Relaxed structures from a DFT study of one added water molecule (whole or as two hydroxyls) in amorphous In-Ga-Zn oxide (In:Ga:Zn = 5:1:6)

They can include metastable forms and reference structures, such as a clean host or a free molecule. Learned potentials proposed many of the starting structures, and made any amorphous part.

A periodic cell (Ga6H2In30O91Zn36), relaxed in r2SCAN:
165
Lattice="12.7285 0 0 0 12.7285 0 0 0 12.7285" pbc="T T T"
O 8.206 2.997 0.008
O 5.221 7.154 0.234
Zn 3.799 10.769 0.232
In 4.877 4.99 0.305
O 0.161 5.445 0.349
Ga 12.51 7.33 0.275
O 11.685 2.415 0.393
Zn 11.26 4.345 0.379
O 8.28 5.879 0.356
In 7.077 10.42 0.429
Zn 3.944 1.153 0.906
O 11.924 9.894 0.949
Zn 9.233 7.406 1.001
O 1.979 1.381 1.239
O 3.385 9.001 1.202
O 9.026 10.534 1.318
O 2.744 4.811 1.435
In 10.821 11.685 1.427
O 9.74 0.827 1.485
Zn 1.549 12.11 1.567
O 5.814 1.421 1.715
O 3.678 12.066 1.659
In 8.25 4.313 1.806
Zn 5.196 8.351 1.819
O 0.52 7.65 1.959
In 7.751 0.641 2.068
H 3.058 4.111 2.059
O 10.309 4.125 2.059
O 6.019 4.572 2.066
O 12.401 0.138 2.285
O 6.329 9.811 2.269
In 0.846 5.488 2.387
Zn 1.879 8.962 2.431
In 11.242 2.094 2.488
H 4.167 12.041 2.541
O 10.01 7.936 2.687
Zn 11.786 8.931 2.817
O 0.215 3.386 2.971
Zn 8.894 9.617 2.997
O 7.879 2.621 3.071
O 1.421 10.769 3.056
In 1.77 1.999 3.24
O 5.107 7.148 3.341
In 5.698 2.77 3.372
O 3.577 3.046 3.402
Ga 6.25 5.756 3.529
O 8.075 5.765 3.473
O 10.67 10.822 3.599
O 7.819 12.121 3.654
O 12.075 6.093 3.792
Zn 12.658 11.881 3.994
O 4.583 11.992 3.99
In 10.027 6.25 4.107
O 1.85 5.631 4.204
O 2.378 8.496 4.325
In 6.368 10.702 4.251
O 10.489 1.393 4.378
Zn 9.536 12.432 4.436
O 1.618 0.356 4.538
Zn 9.172 2.869 4.518
In 2.966 10.822 4.489
Ga 4.063 7.827 4.705
O 5.476 4.616 4.792
O 8.172 9.489 4.784
Zn 0.776 7.243 4.863
O 12.385 8.902 4.863
In 3.25 4.406 5.018
In 12.591 4.351 4.967
O 4.754 9.493 5.037
O 5.971 1.715 5.126
O 10.524 4.289 5.123
O 1.442 2.99 5.398
Zn 4.845 0.287 5.605
In 10.481 9.844 5.576
O 9.994 7.584 5.819
O 12.223 11.533 5.877
Ga 1.636 1.276 6.143
O 8.26 3.399 6.134
O 4.001 6.602 6.05
Zn 8.114 8.186 6.24
O 6.037 11.54 6.3
O 9.555 11.721 6.306
O 0.219 5.911 6.468
In 0.683 9.966 6.535
Ga 6.96 2.235 6.55
O 2.621 10.963 6.593
O 3.418 1.073 6.781
In 5.575 5.259 6.824
Zn 10.019 3.649 6.937
O 7.308 6.579 7.046
Zn 4.786 10.226 6.973
In 11.188 0.241 7.132
O 3.254 4.291 7.099
In 11.434 7.103 7.32
O 0.434 1.028 7.487
Zn 3.106 7.569 7.536
O 11.392 9.274 7.53
In 7.765 11.531 7.493
O 5.832 3.267 7.588
O 1.343 8.393 7.603
O 7.573 0.885 7.659
Zn 1.504 5.018 7.651
O 7.836 9.439 7.749
Zn 3.971 2.617 7.819
O 10.389 2.031 7.934
O 10.288 5.324 7.969
O 4.619 8.659 7.973
Zn 3.162 12.236 8.083
Zn 8.376 5.637 8.413
Zn 6.252 7.695 8.362
O 0.39 3.827 8.754
O 5.483 5.869 8.817
O 2.211 6.349 8.924
O 10.925 11.871 8.91
O 4.644 11.341 8.985
In 8.638 1.808 9.166
Ga 11.209 10.092 9.209
In 0.859 1.929 9.392
O 8.106 3.842 9.36
O 2.568 0.72 9.463
O 11.933 6.937 9.476
O 4.119 3.321 9.65
Zn 6.124 3.577 9.619
In 11.562 4.82 9.57
In 1.145 8.113 9.717
Zn 8.017 9.53 9.728
In 3.775 5.357 9.77
O 7.644 11.523 9.826
Zn 4.705 9.537 9.86
O 6.412 8.502 10.132
O 8.579 6.504 10.21
O 9.885 9.289 10.233
O 0.055 9.902 10.154
O 6.589 1.602 10.357
O 3.103 8.709 10.441
Zn 10.274 7.378 10.54
In 5.708 12.296 10.523
Zn 11.317 12.651 10.633
O 9.69 1.14 10.796
O 0.288 0.647 10.976
Zn 3.499 2.204 11.065
Zn 2.186 12.44 11.055
O 1.663 2.955 11.315
O 10.571 4.42 11.286
In 8.466 4.625 11.322
Zn 8.725 12.211 11.335
O 6.261 4.961 11.361
In 6.921 7.119 11.614
O 4.115 0.436 11.709
O 3.223 5.716 11.731
O 1.06 8.015 11.919
O 5.374 10.551 11.863
O 10.452 11.528 11.981
Zn 0.386 10.031 12.094
In 3.212 7.786 12.241
In 6.391 1.961 12.402
Zn 1.797 4.523 12.351
O 10.8 7.59 12.439
Zn 10.065 9.592 12.351
Zn 9.892 1.913 12.529
O 8.1 8.645 12.515
O 1.864 11.237 12.481
Zn 0.658 1.786 12.578
O 4.536 2.953 12.645
O 7.317 12.593 12.696

A periodic cell (Ga6H2In30O91Zn36), relaxed in HSE06:
165
Lattice="12.7285 0 0 0 12.7285 0 0 0 12.7285" pbc="T T T"
O 8.195 3 0.001
O 5.225 7.143 0.223
Zn 3.801 10.761 0.233
In 4.906 4.987 0.285
Ga 12.514 7.329 0.28
O 11.684 2.399 0.385
Zn 11.268 4.329 0.371
O 0.16 5.447 0.366
O 8.289 5.869 0.361
In 7.08 10.427 0.444
Zn 3.949 1.141 0.901
O 11.92 9.898 0.942
Zn 9.235 7.405 0.999
O 3.385 8.981 1.178
O 1.982 1.38 1.252
O 9.029 10.524 1.322
O 2.737 4.828 1.441
In 10.809 11.68 1.417
O 9.73 0.818 1.479
Zn 1.56 12.107 1.582
O 5.815 1.432 1.718
O 3.685 12.06 1.658
In 8.254 4.307 1.801
Zn 5.195 8.341 1.811
O 10.298 4.078 2.039
O 0.514 7.657 1.965
In 7.75 0.656 2.08
H 3.062 4.142 2.065
O 6.021 4.578 2.062
O 12.383 0.11 2.266
O 6.308 9.821 2.26
In 0.841 5.495 2.391
Zn 1.888 8.962 2.421
In 11.245 2.076 2.468
H 4.155 12.021 2.542
O 10.004 7.926 2.697
Zn 11.771 8.934 2.81
O 0.208 3.392 2.97
Zn 8.91 9.62 3.013
O 7.86 2.631 3.063
O 1.451 10.771 3.083
In 1.773 2.038 3.229
O 5.148 7.156 3.349
In 5.689 2.782 3.366
O 3.572 3.07 3.416
Ga 6.266 5.748 3.527
O 8.091 5.748 3.475
O 10.666 10.793 3.614
O 7.814 12.125 3.647
O 12.064 6.088 3.784
O 4.565 11.948 3.996
Zn 12.686 11.899 4.001
In 10.023 6.264 4.123
O 1.854 5.651 4.191
In 6.375 10.699 4.244
O 10.475 1.397 4.334
O 2.426 8.5 4.307
Zn 9.538 12.425 4.436
O 1.554 0.434 4.524
Zn 9.176 2.88 4.495
In 2.997 10.739 4.507
Ga 4.099 7.816 4.708
O 5.47 4.632 4.792
O 8.158 9.495 4.786
Zn 0.779 7.244 4.857
O 12.407 8.901 4.881
In 3.238 4.428 5.02
In 12.575 4.364 4.955
O 5.949 1.727 5.118
O 10.523 4.303 5.126
O 4.794 9.472 5.066
O 1.426 3.044 5.417
Zn 4.83 0.286 5.578
In 10.505 9.852 5.587
O 9.994 7.594 5.826
O 12.224 11.526 5.89
Ga 1.615 1.319 6.134
O 8.264 3.373 6.12
O 4.007 6.606 6.057
Zn 8.111 8.206 6.26
O 6.048 11.555 6.29
O 9.568 11.724 6.312
Ga 6.953 2.232 6.537
O 0.205 5.916 6.464
In 0.682 9.964 6.545
O 2.599 10.961 6.573
O 3.396 1.08 6.762
In 5.571 5.261 6.821
Zn 10.013 3.636 6.931
Zn 4.839 10.224 6.992
O 3.247 4.298 7.088
O 7.298 6.583 7.066
In 11.201 0.224 7.155
In 11.426 7.096 7.32
O 0.423 1.058 7.483
Zn 3.111 7.577 7.547
O 11.392 9.261 7.534
In 7.772 11.549 7.476
O 5.838 3.275 7.573
O 1.356 8.416 7.624
O 7.564 0.892 7.661
Zn 1.483 5.008 7.652
O 7.839 9.477 7.745
Zn 3.977 2.626 7.794
O 10.37 2.004 7.919
O 10.29 5.314 7.97
O 4.627 8.661 7.987
Zn 3.157 12.241 8.063
Zn 8.381 5.632 8.424
Zn 6.229 7.661 8.395
O 0.386 3.824 8.792
O 5.455 5.843 8.813
O 2.204 6.345 8.922
O 10.959 11.854 8.915
O 4.634 11.344 8.985
In 8.634 1.809 9.158
Ga 11.213 10.075 9.213
In 0.865 1.926 9.395
O 8.105 3.83 9.372
O 2.555 0.715 9.45
O 11.924 6.929 9.466
O 4.118 3.32 9.635
Zn 6.121 3.58 9.613
In 11.553 4.825 9.57
In 1.148 8.106 9.72
Zn 8.007 9.549 9.715
In 3.75 5.34 9.757
O 7.632 11.536 9.825
Zn 4.701 9.534 9.865
O 6.419 8.494 10.141
O 8.582 6.496 10.22
O 9.879 9.288 10.229
O 0.048 9.871 10.162
O 6.577 1.588 10.371
O 3.102 8.694 10.45
Zn 10.274 7.383 10.548
In 5.698 12.295 10.515
Zn 11.307 12.654 10.639
O 9.678 1.145 10.786
O 0.283 0.655 10.964
Zn 3.512 2.217 11.066
Zn 2.187 12.448 11.055
O 1.675 2.953 11.328
O 10.567 4.426 11.278
In 8.466 4.625 11.326
Zn 8.707 12.227 11.336
O 6.282 4.979 11.359
In 6.934 7.123 11.621
O 4.111 0.441 11.7
O 3.243 5.703 11.722
O 1.068 7.992 11.92
O 5.39 10.572 11.867
O 10.437 11.535 11.983
Zn 0.403 10.02 12.098
In 3.219 7.763 12.232
Zn 10.061 9.597 12.349
In 6.398 1.949 12.406
Zn 1.81 4.525 12.364
O 10.807 7.593 12.446
Zn 9.879 1.908 12.53
O 8.09 8.647 12.529
O 1.867 11.239 12.482
Zn 0.661 1.782 12.575
O 4.562 2.96 12.637
O 7.32 12.596 12.725

A periodic cell (Ga6H2In30O91Zn36), relaxed in r2SCAN:
165
Lattice="12.7285 0 0 0 12.7285 0 0 0 12.7285" pbc="T T T"
O 8.238 2.962 0.035
O 5.223 7.098 0.239
In 4.815 4.954 0.307
Ga 12.453 7.32 0.302
O 11.736 2.369 0.433
Zn 11.282 4.296 0.432
O 0.085 5.463 0.35
O 8.355 5.873 0.375
In 6.963 10.454 0.466
Zn 4.017 0.876 0.848
Zn 9.21 7.452 1.003
O 2.746 5.574 1.11
O 12.242 10.171 1.114
O 2.081 1.105 1.221
O 3.399 9.023 1.154
O 9.012 10.499 1.257
In 10.772 11.674 1.434
Zn 1.234 11.95 1.444
O 9.745 0.819 1.506
H 3.797 10.967 1.629
O 4.352 11.763 1.623
O 5.788 1.393 1.722
In 8.266 4.301 1.808
Zn 5.205 8.328 1.783
O 0.493 7.732 1.953
In 7.745 0.654 2.07
O 10.322 4.058 2.102
O 6.033 4.549 2.055
O 12.37 0.147 2.317
In 1.023 5.561 2.334
O 6.432 9.7 2.331
Zn 1.878 9.019 2.389
In 11.28 2.082 2.525
O 10.038 7.965 2.671
H 4.509 11.947 2.69
Zn 11.801 9.019 2.816
O 0.337 3.381 2.937
Zn 8.845 9.603 2.961
In 1.882 1.987 3.114
O 7.875 2.614 3.072
O 1.593 10.863 3.055
O 5.153 7.151 3.334
In 5.689 2.767 3.372
Ga 6.275 5.745 3.495
O 8.106 5.764 3.464
O 3.609 2.959 3.631
O 10.634 10.794 3.571
O 7.837 12.074 3.613
O 12.125 6.091 3.704
Zn 0.025 11.977 4.03
O 4.596 11.954 4
In 10.072 6.267 4.07
O 1.91 5.672 4.21
O 2.446 8.51 4.282
In 6.416 10.665 4.301
O 10.487 1.4 4.405
Zn 9.542 12.432 4.416
O 1.528 0.533 4.543
Zn 9.184 2.904 4.5
In 3.044 10.699 4.557
Ga 4.109 7.788 4.698
O 5.51 4.617 4.78
Zn 0.773 7.268 4.811
O 8.212 9.485 4.798
In 12.615 4.392 4.89
O 12.438 8.945 4.853
O 6.065 1.65 5.088
O 10.55 4.316 5.106
In 3.261 4.438 5.111
O 4.82 9.443 5.123
In 10.485 9.849 5.538
Zn 4.847 0.31 5.596
O 1.425 3.196 5.641
O 10.03 7.592 5.795
O 12.208 11.561 5.85
Ga 1.613 1.411 6.148
O 8.27 3.432 6.125
O 4.044 6.57 6.056
Zn 8.15 8.185 6.245
O 6.044 11.556 6.306
O 9.564 11.728 6.292
O 0.218 5.989 6.424
Ga 7.012 2.207 6.526
In 0.656 10.013 6.557
O 2.59 10.985 6.579
O 3.408 1.09 6.737
In 5.731 5.206 6.782
Zn 10.041 3.668 6.922
In 11.184 0.272 7.11
O 7.376 6.58 7.054
Zn 4.898 10.2 7.078
O 3.288 4.329 7.249
In 11.435 7.117 7.332
O 0.419 1.061 7.483
Zn 3.056 7.573 7.45
O 11.383 9.291 7.514
In 7.797 11.543 7.485
O 5.864 3.219 7.555
Zn 1.428 4.994 7.586
O 7.622 0.886 7.661
O 1.382 8.519 7.68
O 7.762 9.45 7.716
Zn 4.02 2.558 7.822
O 10.395 2.054 7.935
O 10.323 5.326 7.977
O 4.582 8.602 8.03
Zn 3.138 12.231 8.04
Zn 6.229 7.613 8.351
Zn 8.42 5.641 8.452
O 0.421 3.866 8.831
O 5.584 5.746 8.8
O 2.168 6.41 8.856
O 10.958 11.886 8.894
O 4.617 11.296 8.953
In 8.658 1.815 9.184
Ga 11.198 10.101 9.192
O 2.544 0.716 9.407
In 0.851 1.939 9.391
O 8.139 3.842 9.369
In 3.718 5.229 9.451
O 11.933 6.961 9.494
O 4.19 3.217 9.644
Zn 6.155 3.635 9.632
In 11.565 4.848 9.613
Zn 7.954 9.523 9.689
In 1.199 8.132 9.768
O 7.657 11.523 9.804
Zn 4.721 9.442 9.875
O 6.422 8.415 10.105
O 8.623 6.486 10.247
O 9.834 9.297 10.163
O 0.029 9.886 10.164
O 6.63 1.58 10.375
In 5.706 12.308 10.459
Zn 10.29 7.412 10.55
Zn 11.328 12.645 10.633
O 9.712 1.127 10.812
O 3.137 8.841 10.801
O 0.297 0.66 10.987
Zn 2.188 12.49 11.027
Zn 3.496 2.263 11.127
O 10.598 4.357 11.32
Zn 8.705 12.228 11.342
O 1.663 2.982 11.389
In 8.507 4.6 11.351
O 6.337 4.879 11.425
O 3.339 5.604 11.416
O 4.097 0.435 11.641
In 6.899 7.057 11.621
O 5.401 10.558 11.745
O 1.017 7.952 11.921
O 10.46 11.494 11.966
Zn 0.297 10.017 12.074
Zn 9.818 9.634 12.23
Zn 3.558 10.276 12.248
Zn 1.819 4.659 12.268
In 6.388 2.001 12.405
O 1.86 11.224 12.415
Zn 9.932 1.897 12.55
In 3.082 7.433 12.45
O 10.784 7.783 12.454
O 8 8.645 12.518
Zn 0.716 1.774 12.609
O 4.512 2.92 12.701
O 7.311 12.584 12.715

A periodic cell (Ga6H2In30O91Zn36), relaxed in HSE06:
165
Lattice="12.7285 0 0 0 12.7285 0 0 0 12.7285" pbc="T T T"
O 8.229 2.968 0.025
O 7.319 12.58 0.012
O 5.228 7.093 0.238
In 4.832 4.96 0.296
Ga 12.463 7.315 0.302
O 11.731 2.356 0.424
Zn 11.288 4.284 0.425
O 0.086 5.461 0.367
O 8.368 5.862 0.381
In 6.978 10.455 0.47
Zn 4.019 0.868 0.838
Zn 9.22 7.448 0.999
O 2.751 5.578 1.107
O 3.397 9.009 1.15
O 12.219 10.152 1.11
O 2.079 1.117 1.223
O 9.018 10.485 1.258
In 10.765 11.662 1.427
O 9.737 0.802 1.497
Zn 1.249 11.954 1.464
H 3.769 10.967 1.643
O 4.306 11.769 1.648
O 5.787 1.395 1.721
In 8.268 4.296 1.803
Zn 5.204 8.322 1.787
O 0.502 7.733 1.951
In 7.745 0.662 2.079
O 10.31 4.011 2.084
O 6.033 4.554 2.057
O 12.355 0.12 2.303
In 1.031 5.576 2.329
O 6.407 9.726 2.317
Zn 1.886 9.023 2.399
In 11.283 2.061 2.504
O 10.032 7.95 2.682
H 4.477 11.934 2.702
Zn 11.789 9.01 2.81
O 0.339 3.387 2.933
Zn 8.867 9.605 2.975
In 1.89 2.019 3.088
O 7.857 2.618 3.057
O 1.613 10.868 3.081
In 5.683 2.775 3.362
O 5.198 7.165 3.353
Ga 6.291 5.738 3.499
O 8.121 5.744 3.467
O 3.606 2.974 3.636
O 10.612 10.77 3.582
O 7.833 12.087 3.613
O 12.118 6.092 3.693
O 4.588 11.924 4.012
Zn 0.053 11.999 4.041
In 10.071 6.276 4.088
O 1.907 5.675 4.198
O 2.484 8.51 4.28
In 6.423 10.671 4.289
O 10.476 1.404 4.36
Zn 9.549 12.425 4.418
O 1.478 0.619 4.527
Zn 9.192 2.914 4.471
In 3.065 10.659 4.585
Ga 4.144 7.793 4.706
O 5.501 4.635 4.784
Zn 0.769 7.263 4.81
O 8.2 9.486 4.8
In 12.61 4.402 4.867
O 12.443 8.941 4.865
O 6.043 1.679 5.087
O 10.561 4.327 5.103
In 3.255 4.451 5.101
O 4.852 9.439 5.152
In 10.492 9.851 5.543
Zn 4.848 0.313 5.579
O 1.405 3.25 5.688
O 10.017 7.596 5.808
O 12.192 11.556 5.85
Ga 1.607 1.448 6.144
O 8.29 3.407 6.106
O 4.041 6.584 6.06
Zn 8.13 8.196 6.264
O 6.073 11.577 6.29
O 9.572 11.728 6.304
O 0.207 6 6.421
Ga 7.012 2.22 6.515
O 2.507 11.025 6.542
In 0.638 10.007 6.56
O 3.398 1.1 6.724
In 5.697 5.219 6.786
Zn 10.05 3.646 6.909
In 11.199 0.253 7.132
O 7.354 6.577 7.078
Zn 5.056 10.162 7.108
O 3.306 4.339 7.225
In 11.422 7.103 7.329
O 0.41 1.088 7.472
O 5.881 3.241 7.545
Zn 3.056 7.589 7.462
O 11.378 9.274 7.514
In 7.809 11.576 7.478
Zn 1.415 4.962 7.564
O 7.61 0.904 7.665
O 1.4 8.557 7.71
O 7.699 9.49 7.703
Zn 4.041 2.57 7.795
O 10.379 2.023 7.924
O 10.327 5.306 7.976
O 4.595 8.596 8.045
Zn 3.141 12.21 8.012
Zn 6.209 7.57 8.403
Zn 8.427 5.624 8.454
O 5.545 5.723 8.807
O 2.156 6.402 8.844
O 0.425 3.855 8.857
O 4.635 11.295 8.941
O 10.996 11.864 8.898
In 8.651 1.82 9.181
Ga 11.204 10.08 9.197
O 2.529 0.684 9.388
In 0.866 1.925 9.381
O 8.135 3.832 9.387
In 3.683 5.218 9.452
O 11.92 6.946 9.479
O 4.184 3.221 9.626
Zn 6.146 3.668 9.631
In 11.566 4.843 9.605
Zn 7.941 9.539 9.671
In 1.193 8.119 9.769
O 7.653 11.534 9.797
Zn 4.718 9.442 9.882
O 6.427 8.414 10.126
O 8.62 6.479 10.249
O 9.824 9.29 10.151
O 0.018 9.848 10.181
O 6.62 1.559 10.392
In 5.697 12.306 10.452
Zn 10.286 7.41 10.553
Zn 11.319 12.646 10.636
O 9.701 1.132 10.802
O 3.139 8.838 10.815
O 0.292 0.67 10.971
Zn 2.182 12.492 11.027
Zn 3.517 2.275 11.126
O 10.599 4.378 11.309
Zn 8.692 12.241 11.341
O 1.683 2.981 11.396
In 8.511 4.606 11.354
O 6.352 4.91 11.428
O 3.345 5.606 11.415
O 4.088 0.437 11.633
In 6.91 7.061 11.633
O 5.413 10.58 11.756
O 1.028 7.923 11.914
O 10.446 11.495 11.965
Zn 0.323 10.004 12.086
Zn 9.827 9.63 12.226
Zn 1.829 4.661 12.273
Zn 3.567 10.267 12.261
In 6.401 1.987 12.409
In 3.091 7.426 12.448
O 1.864 11.225 12.425
O 10.796 7.778 12.455
O 8.001 8.642 12.527
Zn 0.713 1.78 12.592
Zn 9.917 1.89 12.553
O 4.549 2.934 12.686
